Relaxed crystal structures

Ca8Ni15SiO24(O2)8 (Cm), relaxed in r2SCAN+U:
{"group": "Cm", "cell": {"a": 10.849, "b": 14.553, "c": 10.457, "beta": 89.32}, "sites": [["Si", "2a", 0.2508, 0, 0.6032], ["Ca", "2a", 0.0264, 0, 0.2483], ["Ca", "4b", 0.0292, 0.2502, 0.2505], ["Ca", "2a", 0.5307, 0, 0.2498], ["Ca", "4b", 0.4707, 0.124, 0.7517], ["Ca", "4b", 0.4668, 0.3741, 0.7497], ["Ni", "4b", 0.2561, 0.2491, 0.6011], ["Ni", "2a", 0.7577, 0, 0.6005], ["Ni", "2a", 0.2568, 0, 0.8989], ["Ni", "4b", 0.2558, 0.2496, 0.8995], ["Ni", "2a", 0.7566, 0, 0.8998], ["Ni", "4b", 0.2406, 0.1221, 0.4001], ["Ni", "4b", 0.2434, 0.3742, 0.3997], ["Ni", "4b", 0.2435, 0.1251, 0.1019], ["Ni", "4b", 0.243, 0.3747, 0.101], ["O", "2a", 0.3337, 0, 0.7387], ["O", "4b", 0.3411, 0.2483, 0.7488], ["O", "2a", 0.8423, 0, 0.7487], ["O", "2a", 0.2016, 0, 0.0695], ["O", "4b", 0.1992, 0.2499, 0.0697], ["O", "2a", 0.7001, 0, 0.0699], ["O", "2a", 0.1884, 0, 0.446], ["O", "4b", 0.2005, 0.2481, 0.4332], ["O", "2a", 0.7006, 0, 0.4328], ["O", "2a", 0.1035, 0, 0.6699], ["O", "4b", 0.0944, 0.2483, 0.6795], ["O", "2a", 0.5949, 0, 0.6805], ["O", "2a", 0.0957, 0, 0.8129], ["O", "4b", 0.0924, 0.2492, 0.8206], ["O", "2a", 0.5924, 0, 0.8218], ["O", "4b", 0.1574, 0.1241, 0.2518], ["O", "4b", 0.1585, 0.3746, 0.252], ["O", "4b", 0.2996, 0.125, 0.931], ["O", "4b", 0.2992, 0.3749, 0.9305], ["O", "4b", 0.3, 0.1097, 0.5669], ["O", "4b", 0.3038, 0.3733, 0.5667], ["O", "4b", 0.4038, 0.1233, 0.3211], ["O", "4b", 0.4056, 0.3745, 0.3188], ["O", "4b", 0.4063, 0.1248, 0.1803], ["O", "4b", 0.4067, 0.3742, 0.1778]]}

Ca8Ni15SiO24(O2)8 (Pm), relaxed in r2SCAN+U:
{"group": "Pm", "cell": {"a": 10.882, "b": 7.238, "c": 10.439, "beta": 90}, "sites": [["Si", "1a", 0.2512, 0, 0.5992], ["Ca", "1a", 0.0245, 0, 0.2523], ["Ca", "1b", 0.0344, 0.5, 0.2507], ["Ca", "1a", 0.5304, 0, 0.2463], ["Ca", "1b", 0.5257, 0.5, 0.2518], ["Ca", "2c", 0.4693, 0.2497, 0.7506], ["Ca", "2c", 0.9686, 0.2524, 0.7495], ["Ni", "1b", 0.2512, 0.5, 0.6009], ["Ni", "1a", 0.7563, 0, 0.6004], ["Ni", "1b", 0.7551, 0.5, 0.601], ["Ni", "1a", 0.2581, 0, 0.8969], ["Ni", "1b", 0.2577, 0.5, 0.8985], ["Ni", "1a", 0.7567, 0, 0.9004], ["Ni", "1b", 0.7557, 0.5, 0.9001], ["Ni", "2c", 0.2416, 0.2446, 0.3958], ["Ni", "2c", 0.7428, 0.251, 0.4001], ["Ni", "2c", 0.2431, 0.2498, 0.0976], ["Ni", "2c", 0.7432, 0.2512, 0.101], ["O", "1a", 0.3321, 0, 0.7387], ["O", "1b", 0.3438, 0.5, 0.7519], ["O", "1a", 0.8408, 0, 0.75], ["O", "1b", 0.8386, 0.5, 0.7506], ["O", "1a", 0.199, 0, 0.063], ["O", "1b", 0.1965, 0.5, 0.0674], ["O", "1a", 0.6983, 0, 0.0686], ["O", "1b", 0.6963, 0.5, 0.0674], ["O", "1a", 0.185, 0, 0.4418], ["O", "1b", 0.2023, 0.5, 0.4228], ["O", "1a", 0.6983, 0, 0.4321], ["O", "1b", 0.6953, 0.5, 0.4337], ["O", "1a", 0.1043, 0, 0.6665], ["O", "1b", 0.0894, 0.5, 0.6802], ["O", "1a", 0.594, 0, 0.6802], ["O", "1b", 0.5935, 0.5, 0.6803], ["O", "1a", 0.0981, 0, 0.8096], ["O", "1b", 0.0927, 0.5, 0.8227], ["O", "1a", 0.5934, 0, 0.8215], ["O", "1b", 0.5945, 0.5, 0.8214], ["O", "2c", 0.1585, 0.2438, 0.246], ["O", "2c", 0.6593, 0.2522, 0.2504], ["O", "2c", 0.3032, 0.2491, 0.9299], ["O", "2c", 0.8026, 0.2499, 0.933], ["O", "2c", 0.3027, 0.2159, 0.5624], ["O", "2c", 0.802, 0.2502, 0.568], ["O", "2c", 0.4043, 0.2432, 0.318], ["O", "2c", 0.9052, 0.2538, 0.3215], ["O", "2c", 0.4055, 0.2495, 0.1768], ["O", "2c", 0.9051, 0.2524, 0.1803]]}

Ca8Ni15SiO24(O2)8 (Pm), relaxed in r2SCANh:
{"group": "Pm", "cell": {"a": 10.848, "b": 7.206, "c": 10.37, "beta": 90.06}, "sites": [["Si", "1a", 0.2519, 0, 0.5995], ["Ca", "1a", 0.023, 0, 0.2528], ["Ca", "1b", 0.0331, 0.5, 0.2508], ["Ca", "1a", 0.5293, 0, 0.2456], ["Ca", "1b", 0.5243, 0.5, 0.2517], ["Ca", "2c", 0.4692, 0.25, 0.7503], ["Ca", "2c", 0.9683, 0.2525, 0.7495], ["Ni", "1b", 0.2517, 0.5, 0.6011], ["Ni", "1a", 0.7568, 0, 0.5998], ["Ni", "1b", 0.7555, 0.5, 0.6003], ["Ni", "1a", 0.2584, 0, 0.8981], ["Ni", "1b", 0.2578, 0.5, 0.8992], ["Ni", "1a", 0.7575, 0, 0.9005], ["Ni", "1b", 0.7565, 0.5, 0.9001], ["Ni", "2c", 0.2405, 0.2445, 0.3961], ["Ni", "2c", 0.7406, 0.251, 0.4001], ["Ni", "2c", 0.2406, 0.2499, 0.0977], ["Ni", "2c", 0.7414, 0.2513, 0.1004], ["O", "1a", 0.3321, 0, 0.7401], ["O", "1b", 0.3436, 0.5, 0.753], ["O", "1a", 0.8405, 0, 0.7498], ["O", "1b", 0.8383, 0.5, 0.7502], ["O", "1a", 0.1994, 0, 0.0635], ["O", "1b", 0.1968, 0.5, 0.0683], ["O", "1a", 0.6994, 0, 0.0686], ["O", "1b", 0.6976, 0.5, 0.0673], ["O", "1a", 0.1858, 0, 0.4408], ["O", "1b", 0.2044, 0.5, 0.4221], ["O", "1a", 0.6991, 0, 0.4314], ["O", "1b", 0.6961, 0.5, 0.4331], ["O", "1a", 0.105, 0, 0.6672], ["O", "1b", 0.0902, 0.5, 0.6804], ["O", "1a", 0.5948, 0, 0.6801], ["O", "1b", 0.5943, 0.5, 0.6801], ["O", "1a", 0.0988, 0, 0.8098], ["O", "1b", 0.0931, 0.5, 0.8228], ["O", "1a", 0.5944, 0, 0.8212], ["O", "1b", 0.5954, 0.5, 0.8209], ["O", "2c", 0.1573, 0.2438, 0.2467], ["O", "2c", 0.6581, 0.2523, 0.2499], ["O", "2c", 0.3002, 0.2487, 0.9301], ["O", "2c", 0.8005, 0.2498, 0.9325], ["O", "2c", 0.3027, 0.2161, 0.562], ["O", "2c", 0.7994, 0.2501, 0.5681], ["O", "2c", 0.4024, 0.2428, 0.3175], ["O", "2c", 0.9029, 0.254, 0.3214], ["O", "2c", 0.4031, 0.2495, 0.1765], ["O", "2c", 0.903, 0.2524, 0.1804]]}

Ca8Ni15O20(PO6)(O2)7 (Pm), relaxed in r2SCAN+U:
{"group": "Pm", "cell": {"a": 10.859, "b": 7.292, "c": 10.47, "beta": 89.28}, "sites": [["P", "1a", 0.2572, 0, 0.5988], ["Ca", "1a", 0.0226, 0, 0.2469], ["Ca", "1b", 0.0332, 0.5, 0.2515], ["Ca", "1a", 0.5327, 0, 0.244], ["Ca", "1b", 0.5284, 0.5, 0.2498], ["Ca", "2c", 0.4711, 0.2512, 0.7555], ["Ca", "2c", 0.9643, 0.2542, 0.7508], ["Ni", "1b", 0.2511, 0.5, 0.6029], ["Ni", "1a", 0.7557, 0, 0.6001], ["Ni", "1b", 0.7545, 0.5, 0.6002], ["Ni", "1a", 0.2548, 0, 0.8965], ["Ni", "1b", 0.2564, 0.5, 0.8994], ["Ni", "1a", 0.7571, 0, 0.8997], ["Ni", "1b", 0.7556, 0.5, 0.8999], ["Ni", "2c", 0.2437, 0.2451, 0.3966], ["Ni", "2c", 0.7415, 0.2507, 0.3999], ["Ni", "2c", 0.2426, 0.2502, 0.1], ["Ni", "2c", 0.7442, 0.2513, 0.1012], ["O", "1a", 0.33, 0, 0.7326], ["O", "1b", 0.3438, 0.5, 0.7501], ["O", "1a", 0.8424, 0, 0.7476], ["O", "1b", 0.8385, 0.5, 0.7486], ["O", "1a", 0.2012, 0, 0.0676], ["O", "1b", 0.198, 0.5, 0.0704], ["O", "1a", 0.7023, 0, 0.0704], ["O", "1b", 0.6993, 0.5, 0.0692], ["O", "1a", 0.1884, 0, 0.4508], ["O", "1b", 0.208, 0.5, 0.4266], ["O", "1a", 0.699, 0, 0.4318], ["O", "1b", 0.6966, 0.5, 0.4329], ["O", "1a", 0.1134, 0, 0.6603], ["O", "1b", 0.0895, 0.5, 0.681], ["O", "1a", 0.5922, 0, 0.6829], ["O", "1b", 0.5923, 0.5, 0.6825], ["O", "1a", 0.0987, 0, 0.8026], ["O", "1b", 0.0905, 0.5, 0.8229], ["O", "1a", 0.5912, 0, 0.8242], ["O", "1b", 0.593, 0.5, 0.8235], ["O", "2c", 0.1571, 0.2439, 0.2502], ["O", "2c", 0.6584, 0.2517, 0.251], ["O", "2c", 0.2979, 0.2504, 0.9292], ["O", "2c", 0.8012, 0.25, 0.9309], ["O", "2c", 0.3085, 0.2018, 0.5634], ["O", "2c", 0.7989, 0.2501, 0.568], ["O", "2c", 0.4053, 0.2429, 0.3164], ["O", "2c", 0.9054, 0.2521, 0.3202], ["O", "2c", 0.4066, 0.2504, 0.176], ["O", "2c", 0.9069, 0.2542, 0.1793]]}

NaCa7Ni15O20(PO6)(O2)7 (Pm), relaxed in r2SCAN+U:
{"group": "Pm", "cell": {"a": 10.927, "b": 7.276, "c": 10.488, "beta": 89.51}, "sites": [["P", "1a", 0.2566, 0, 0.5968], ["Na", "1a", 0.0252, 0, 0.2494], ["Ca", "1b", 0.0519, 0.5, 0.2514], ["Ca", "1a", 0.5304, 0, 0.2438], ["Ca", "1b", 0.5252, 0.5, 0.2508], ["Ca", "2c", 0.4719, 0.2514, 0.7538], ["Ca", "2c", 0.9655, 0.2545, 0.7516], ["Ni", "1b", 0.2501, 0.5, 0.5999], ["Ni", "1a", 0.7569, 0, 0.6016], ["Ni", "1b", 0.7539, 0.5, 0.6026], ["Ni", "1a", 0.2589, 0, 0.8933], ["Ni", "1b", 0.2583, 0.5, 0.8973], ["Ni", "1a", 0.7571, 0, 0.9008], ["Ni", "1b", 0.7544, 0.5, 0.9005], ["Ni", "2c", 0.2431, 0.2414, 0.394], ["Ni", "2c", 0.7387, 0.2521, 0.4012], ["Ni", "2c", 0.2444, 0.2478, 0.0975], ["Ni", "2c", 0.7403, 0.2524, 0.1022], ["O", "1a", 0.3311, 0, 0.7295], ["O", "1b", 0.3435, 0.5, 0.7476], ["O", "1a", 0.8437, 0, 0.7499], ["O", "1b", 0.839, 0.5, 0.7509], ["O", "1a", 0.2089, 0, 0.062], ["O", "1b", 0.2018, 0.5, 0.0698], ["O", "1a", 0.7029, 0, 0.0718], ["O", "1b", 0.6948, 0.5, 0.0684], ["O", "1a", 0.1865, 0, 0.452], ["O", "1b", 0.2066, 0.5, 0.4227], ["O", "1a", 0.7025, 0, 0.4318], ["O", "1b", 0.6932, 0.5, 0.4359], ["O", "1a", 0.1146, 0, 0.6605], ["O", "1b", 0.0896, 0.5, 0.68], ["O", "1a", 0.5932, 0, 0.6828], ["O", "1b", 0.5923, 0.5, 0.6829], ["O", "1a", 0.1017, 0, 0.8025], ["O", "1b", 0.0922, 0.5, 0.822], ["O", "1a", 0.5918, 0, 0.8243], ["O", "1b", 0.5927, 0.5, 0.8239], ["O", "2c", 0.1594, 0.2364, 0.2472], ["O", "2c", 0.6546, 0.2521, 0.252], ["O", "2c", 0.3003, 0.2504, 0.9267], ["O", "2c", 0.7992, 0.2505, 0.9328], ["O", "2c", 0.3079, 0.2024, 0.5608], ["O", "2c", 0.7975, 0.2507, 0.5693], ["O", "2c", 0.4036, 0.2425, 0.3163], ["O", "2c", 0.8988, 0.2764, 0.3173], ["O", "2c", 0.4064, 0.2504, 0.1761], ["O", "2c", 0.8997, 0.2756, 0.1849]]}

Ca8Ni15O21(BO5)(O2)7 (P1), relaxed in r2SCAN+U:
{"group": "P1", "cell": {"a": 7.213, "b": 10.439, "c": 10.846, "alpha": 91.9, "beta": 90.25, "gamma": 90.16}, "sites": [["Ca", "1a", 0, 0, 0], ["Ca", "1a", 0.0006, 0.983, 0.5086], ["Ca", "1a", 0.2511, 0.4885, 0.9549], ["Ca", "1a", 0.2526, 0.474, 0.4542], ["Ca", "1a", 0.4939, 0.9834, 0.5023], ["Ca", "1a", 0.4949, 0.977, 0.0179], ["Ca", "1a", 0.7499, 0.4831, 0.4575], ["Ca", "1a", 0.7521, 0.4959, 0.9605], ["Ni", "1a", 0.0227, 0.6372, 0.2532], ["Ni", "1a", 0.2467, 0.1416, 0.221], ["Ni", "1a", 0.2506, 0.8326, 0.7219], ["Ni", "1a", 0.2519, 0.133, 0.7233], ["Ni", "1a", 0.4674, 0.6428, 0.2455], ["Ni", "1a", 0.4998, 0.6333, 0.7414], ["Ni", "1a", 0.5012, 0.3344, 0.7402], ["Ni", "1a", 0.504, 0.3395, 0.2361], ["Ni", "1a", 0.7467, 0.1315, 0.7241], ["Ni", "1a", 0.7485, 0.8332, 0.7221], ["Ni", "1a", 0.7527, 0.136, 0.2221], ["Ni", "1a", 0.792, 0.8411, 0.2274], ["Ni", "1a", 0.9967, 0.3404, 0.2366], ["Ni", "1a", 0.9983, 0.3331, 0.7411], ["Ni", "1a", 0.9991, 0.6335, 0.7408], ["B", "1a", 0.2397, 0.8708, 0.2198], ["O", "1a", 0.0011, 0.4196, 0.0775], ["O", "1a", 0.0041, 0.548, 0.58], ["O", "1a", 0.0118, 0.5606, 0.0844], ["O", "1a", 0.0566, 0.8017, 0.195], ["O", "1a", 0.2355, 0.9834, 0.1456], ["O", "1a", 0.2418, 0.9147, 0.3607], ["O", "1a", 0.243, 0.0575, 0.3794], ["O", "1a", 0.248, 0.9175, 0.8846], ["O", "1a", 0.2487, 0.6468, 0.3269], ["O", "1a", 0.25, 0.6684, 0.7853], ["O", "1a", 0.2505, 0.3024, 0.7845], ["O", "1a", 0.2511, 0.3109, 0.2785], ["O", "1a", 0.2516, 0.9798, 0.6368], ["O", "1a", 0.2608, 0.059, 0.8864], ["O", "1a", 0.4087, 0.8034, 0.186], ["O", "1a", 0.4961, 0.5624, 0.0826], ["O", "1a", 0.499, 0.1661, 0.6756], ["O", "1a", 0.499, 0.1668, 0.1768], ["O", "1a", 0.499, 0.7973, 0.678], ["O", "1a", 0.4997, 0.5494, 0.58], ["O", "1a", 0.5028, 0.421, 0.0772], ["O", "1a", 0.503, 0.4865, 0.8253], ["O", "1a", 0.5043, 0.4079, 0.5783], ["O", "1a", 0.5123, 0.4904, 0.3217], ["O", "1a", 0.7351, 0.0572, 0.8869], ["O", "1a", 0.7456, 0.98, 0.6369], ["O", "1a", 0.7465, 0.9159, 0.8856], ["O", "1a", 0.7474, 0.918, 0.3819], ["O", "1a", 0.7498, 0.3002, 0.7866], ["O", "1a", 0.7502, 0.3039, 0.2847], ["O", "1a", 0.7501, 0.6694, 0.786], ["O", "1a", 0.7514, 0.0591, 0.385], ["O", "1a", 0.7601, 0.6774, 0.2719], ["O", "1a", 0.7614, 0.9829, 0.1385], ["O", "1a", 0.9911, 0.4861, 0.3276], ["O", "1a", 0.9977, 0.4864, 0.8248], ["O", "1a", 0.9989, 0.1622, 0.6821], ["O", "1a", 0.999, 0.1728, 0.1717], ["O", "1a", 0.9985, 0.4066, 0.5787], ["O", "1a", 0.9989, 0.799, 0.6786]]}

Ca8Ni15SiO24(O2)7(OH) (Pm), relaxed in r2SCAN+U:
{"group": "Pm", "cell": {"a": 10.867, "b": 7.298, "c": 10.51, "beta": 90.36}, "sites": [["Si", "1a", 0.2523, 0, 0.6022], ["H", "1a", 0.1351, 0, 0.7663], ["Ca", "1a", 0.0262, 0, 0.2603], ["Ca", "1b", 0.0322, 0.5, 0.2515], ["Ca", "1a", 0.5292, 0, 0.2453], ["Ca", "1b", 0.5286, 0.5, 0.2555], ["Ca", "2c", 0.4696, 0.2491, 0.7465], ["Ca", "2c", 0.9573, 0.2619, 0.7365], ["Ni", "1b", 0.2532, 0.5, 0.6034], ["Ni", "1a", 0.758, 0, 0.6], ["Ni", "1b", 0.7496, 0.5, 0.598], ["Ni", "1a", 0.2794, 0, 0.9141], ["Ni", "1b", 0.252, 0.5, 0.8978], ["Ni", "1a", 0.7593, 0, 0.8993], ["Ni", "1b", 0.7543, 0.5, 0.8996], ["Ni", "2c", 0.2435, 0.2448, 0.4001], ["Ni", "2c", 0.7415, 0.2503, 0.3976], ["Ni", "2c", 0.2406, 0.2541, 0.1047], ["Ni", "2c", 0.744, 0.25, 0.1002], ["O", "1a", 0.3325, 0, 0.7448], ["O", "1b", 0.344, 0.5, 0.7541], ["O", "1a", 0.8487, 0, 0.7512], ["O", "1b", 0.8337, 0.5, 0.7479], ["O", "1a", 0.2119, 0, 0.0754], ["O", "1b", 0.1925, 0.5, 0.0695], ["O", "1a", 0.7008, 0, 0.067], ["O", "1b", 0.7014, 0.5, 0.0682], ["O", "1a", 0.1861, 0, 0.4459], ["O", "1b", 0.2085, 0.5, 0.4268], ["O", "1a", 0.7007, 0, 0.4305], ["O", "1b", 0.6946, 0.5, 0.4291], ["O", "1a", 0.1088, 0, 0.6779], ["O", "1b", 0.0883, 0.5, 0.6749], ["O", "1a", 0.5948, 0, 0.6792], ["O", "1b", 0.5897, 0.5, 0.6789], ["O", "1b", 0.0875, 0.5, 0.8168], ["O", "1a", 0.5944, 0, 0.8195], ["O", "1b", 0.5921, 0.5, 0.8191], ["O", "2c", 0.157, 0.2471, 0.2528], ["O", "2c", 0.6578, 0.2495, 0.2479], ["O", "2c", 0.2929, 0.2451, 0.9339], ["O", "2c", 0.8012, 0.2502, 0.9314], ["O", "2c", 0.3044, 0.2138, 0.5671], ["O", "2c", 0.7988, 0.2512, 0.5671], ["O", "2c", 0.4056, 0.2433, 0.3212], ["O", "2c", 0.9051, 0.254, 0.3219], ["O", "2c", 0.4049, 0.2548, 0.1814], ["O", "2c", 0.9066, 0.2485, 0.182]]}

Ca8Ni15AlO24(O2)8 (Pm), relaxed in r2SCAN+U:
{"group": "Pm", "cell": {"a": 10.881, "b": 7.244, "c": 10.424, "beta": 89.97}, "sites": [["Al", "1a", 0.2468, 0, 0.6034], ["Ca", "1a", 0.0302, 0, 0.2507], ["Ca", "1b", 0.0285, 0.5, 0.2484], ["Ca", "1a", 0.5288, 0, 0.249], ["Ca", "1b", 0.5281, 0.5, 0.2506], ["Ca", "2c", 0.4701, 0.248, 0.7501], ["Ca", "2c", 0.9698, 0.2506, 0.7496], ["Ni", "1b", 0.2581, 0.5, 0.5962], ["Ni", "1a", 0.7572, 0, 0.6007], ["Ni", "1b", 0.7564, 0.5, 0.6008], ["Ni", "1a", 0.2598, 0, 0.8988], ["Ni", "1b", 0.2574, 0.5, 0.8963], ["Ni", "1a", 0.7567, 0, 0.9004], ["Ni", "1b", 0.7558, 0.5, 0.9002], ["Ni", "2c", 0.2415, 0.2472, 0.3973], ["Ni", "2c", 0.7435, 0.2501, 0.4001], ["Ni", "2c", 0.244, 0.2507, 0.0978], ["Ni", "2c", 0.7429, 0.2501, 0.1009], ["O", "1a", 0.3386, 0, 0.7453], ["O", "1b", 0.341, 0.5, 0.7461], ["O", "1a", 0.8407, 0, 0.7507], ["O", "1b", 0.84, 0.5, 0.7506], ["O", "1a", 0.1996, 0, 0.066], ["O", "1b", 0.1982, 0.5, 0.0641], ["O", "1a", 0.697, 0, 0.0681], ["O", "1b", 0.6969, 0.5, 0.0682], ["O", "1a", 0.193, 0, 0.4337], ["O", "1b", 0.1988, 0.5, 0.4297], ["O", "1a", 0.6981, 0, 0.4328], ["O", "1b", 0.6975, 0.5, 0.4328], ["O", "1a", 0.0938, 0, 0.6764], ["O", "1b", 0.0949, 0.5, 0.676], ["O", "1a", 0.5951, 0, 0.6797], ["O", "1b", 0.5939, 0.5, 0.6795], ["O", "1a", 0.0952, 0, 0.8195], ["O", "1b", 0.0953, 0.5, 0.8175], ["O", "1a", 0.5948, 0, 0.8212], ["O", "1b", 0.5934, 0.5, 0.8208], ["O", "2c", 0.1591, 0.2511, 0.2465], ["O", "2c", 0.6593, 0.2502, 0.2507], ["O", "2c", 0.3041, 0.2501, 0.9299], ["O", "2c", 0.8022, 0.2501, 0.9328], ["O", "2c", 0.2971, 0.2414, 0.5656], ["O", "2c", 0.8029, 0.2501, 0.5681], ["O", "2c", 0.4047, 0.2488, 0.3196], ["O", "2c", 0.9058, 0.2503, 0.3208], ["O", "2c", 0.4059, 0.2504, 0.1781], ["O", "2c", 0.9053, 0.249, 0.1793]]}
